Relaxed surfaces of ScTiN (P4/nmm)

Miller indices refer to the conventional cell with roughly a = 3.2 Å, c = 7.9 Å. A slab's termination, or an adsorbate's site, needn't be the most stable one. Unless it was free, the lattice is the bulk crystal's, which may come from another functional.

A (110) slab (8 N, 8 Sc and 8 Ti atoms), relaxed in RPBE:
24
Lattice="4.565 0 0 0 8.13 0 0 0 21.7474" pbc="T T F"
Sc 2.282 1.051 7.537
N 0 1.154 7.459
Ti 0 3.127 7.54
Ti 2.282 5.003 7.54
N 2.282 6.976 7.459
Sc 0 7.079 7.537
N 2.282 1.155 9.717
Ti 2.282 3.229 9.656
Ti 0 4.901 9.656
N 0 6.975 9.717
Sc 0 1.098 9.76
Sc 2.282 7.032 9.76
Sc 2.282 1.098 11.988
N 0 1.155 12.03
Sc 0 7.032 11.988
N 2.282 6.975 12.03
Ti 0 3.229 12.091
Ti 2.282 4.901 12.091
Sc 0 1.051 14.21
Ti 2.282 3.127 14.207
Ti 0 5.003 14.207
Sc 2.282 7.079 14.21
N 2.282 1.154 14.288
N 0 6.976 14.288

A (110) slab with H added as an adsorbate (1 H, 16 N, 16 Sc and 16 Ti atoms), relaxed in RPBE with the first 24 atoms held:
49
Lattice="-9.1299 0 0 -4.565 -8.13 0 0 0 21.7474" pbc="T T F"
N -9.13 -6.976 6.209
N -4.565 -6.976 6.209
N -6.847 -1.154 6.209
N -2.282 -1.154 6.209
Sc -11.412 -7.079 6.287
Sc -6.847 -7.079 6.287
Ti -9.13 -5.003 6.29
Ti -4.565 -5.003 6.29
Ti -6.847 -3.127 6.29
Ti -2.282 -3.127 6.29
Sc -9.13 -1.051 6.287
Sc -4.565 -1.051 6.287
Ti -11.412 -4.901 8.406
Ti -6.847 -4.901 8.406
Ti -9.13 -3.229 8.406
Ti -4.565 -3.229 8.406
N -11.412 -6.975 8.467
Sc -9.13 -7.032 8.51
N -6.847 -6.975 8.467
Sc -4.565 -7.032 8.51
N -9.13 -1.155 8.467
N -4.565 -1.155 8.467
Sc -6.847 -1.098 8.51
Sc -2.282 -1.098 8.51
Sc -11.415 -7.026 10.742
Sc -6.847 -7.031 10.737
Sc -9.13 -1.099 10.737
Sc -4.562 -1.104 10.742
N -9.136 -6.976 10.785
N -4.566 -6.969 10.78
Ti -9.117 -4.902 10.822
Ti -4.57 -4.891 10.85
Ti -6.86 -3.228 10.822
Ti -2.278 -3.239 10.85
N -6.841 -1.154 10.785
N -2.282 -1.161 10.78
Ti -6.864 -4.99 12.936
Ti -9.113 -3.14 12.936
Sc -9.132 -7.077 12.963
Sc -4.57 -7.082 12.953
N -11.413 -6.966 13.041
N -6.852 -6.972 13.036
Ti -11.455 -4.982 13.045
Ti -4.522 -3.148 13.045
N -9.125 -1.158 13.036
N -4.564 -1.164 13.041
Sc -6.846 -1.053 12.963
Sc -2.277 -1.048 12.953
H -3.424 -4.065 14.308

A (110) slab with H added as an adsorbate (1 H, 16 N, 16 Sc and 16 Ti atoms), relaxed in RPBE with the first 24 atoms held:
49
Lattice="-9.1299 0 0 -4.565 -8.13 0 0 0 21.7474" pbc="T T F"
N -9.13 -6.976 6.209
N -4.565 -6.976 6.209
N -6.847 -1.154 6.209
N -2.282 -1.154 6.209
Sc -11.412 -7.079 6.287
Sc -6.847 -7.079 6.287
Ti -9.13 -5.003 6.29
Ti -4.565 -5.003 6.29
Ti -6.847 -3.127 6.29
Ti -2.282 -3.127 6.29
Sc -9.13 -1.051 6.287
Sc -4.565 -1.051 6.287
Ti -11.412 -4.901 8.406
Ti -6.847 -4.901 8.406
Ti -9.13 -3.229 8.406
Ti -4.565 -3.229 8.406
N -11.412 -6.975 8.467
Sc -9.13 -7.032 8.51
N -6.847 -6.975 8.467
Sc -4.565 -7.032 8.51
N -9.13 -1.155 8.467
N -4.565 -1.155 8.467
Sc -6.847 -1.098 8.51
Sc -2.282 -1.098 8.51
Sc -11.412 -7.03 10.745
Sc -6.847 -7.03 10.745
Sc -9.13 -1.1 10.744
Sc -4.565 -1.104 10.741
N -9.13 -6.975 10.788
N -4.565 -6.968 10.776
Ti -4.565 -4.894 10.755
N -6.847 -1.159 10.782
N -2.283 -1.159 10.782
Ti -9.13 -4.903 10.851
Ti -6.853 -3.233 10.855
Ti -2.276 -3.233 10.855
Sc -9.13 -7.084 12.968
Sc -4.565 -7.082 12.962
N -11.416 -6.975 13.048
N -6.843 -6.975 13.048
Ti -11.437 -5.001 12.999
Ti -6.823 -5.001 12.999
Ti -4.565 -3.162 12.966
Ti -9.13 -3.132 12.965
N -9.13 -1.151 13.04
N -4.565 -1.167 13.035
Sc -6.844 -1.058 12.966
Sc -2.286 -1.058 12.966
H -4.565 -4.992 13.803

A (110) slab with S added as an adsorbate (16 N, 1 S, 16 Sc and 16 Ti atoms), relaxed in RPBE with the first 24 atoms held:
49
Lattice="-9.1299 0 0 -4.565 -8.13 0 0 0 21.7474" pbc="T T F"
N -9.13 -6.976 6.209
N -4.565 -6.976 6.209
N -6.847 -1.154 6.209
N -2.282 -1.154 6.209
Sc -11.412 -7.079 6.287
Sc -6.847 -7.079 6.287
Ti -9.13 -5.003 6.29
Ti -4.565 -5.003 6.29
Ti -6.847 -3.127 6.29
Ti -2.282 -3.127 6.29
Sc -9.13 -1.051 6.287
Sc -4.565 -1.051 6.287
Ti -11.412 -4.901 8.406
Ti -6.847 -4.901 8.406
Ti -9.13 -3.229 8.406
Ti -4.565 -3.229 8.406
N -11.412 -6.975 8.467
Sc -9.13 -7.032 8.51
N -6.847 -6.975 8.467
Sc -4.565 -7.032 8.51
N -9.13 -1.155 8.467
N -4.565 -1.155 8.467
Sc -6.847 -1.098 8.51
Sc -2.282 -1.098 8.51
Sc -11.404 -7.025 10.746
Sc -6.856 -7.025 10.746
Ti -9.13 -4.89 10.724
Sc -9.13 -1.093 10.724
Sc -4.565 -1.109 10.743
N -9.13 -6.959 10.781
N -4.565 -6.959 10.777
Ti -4.565 -4.89 10.828
N -6.846 -1.163 10.776
N -2.284 -1.163 10.776
Ti -6.852 -3.25 10.901
Ti -2.278 -3.25 10.901
Sc -4.565 -7.079 12.946
Ti -9.13 -3.087 12.931
Sc -6.849 -1.058 12.949
Sc -2.281 -1.058 12.949
Sc -9.13 -7.106 12.998
N -11.431 -6.995 13.014
N -6.829 -6.995 13.014
Ti -4.565 -3.153 12.965
N -4.565 -1.177 13.049
N -9.13 -1.13 13.023
Ti -11.378 -5.046 13.131
Ti -6.881 -5.046 13.131
S -9.13 -4.946 14.461
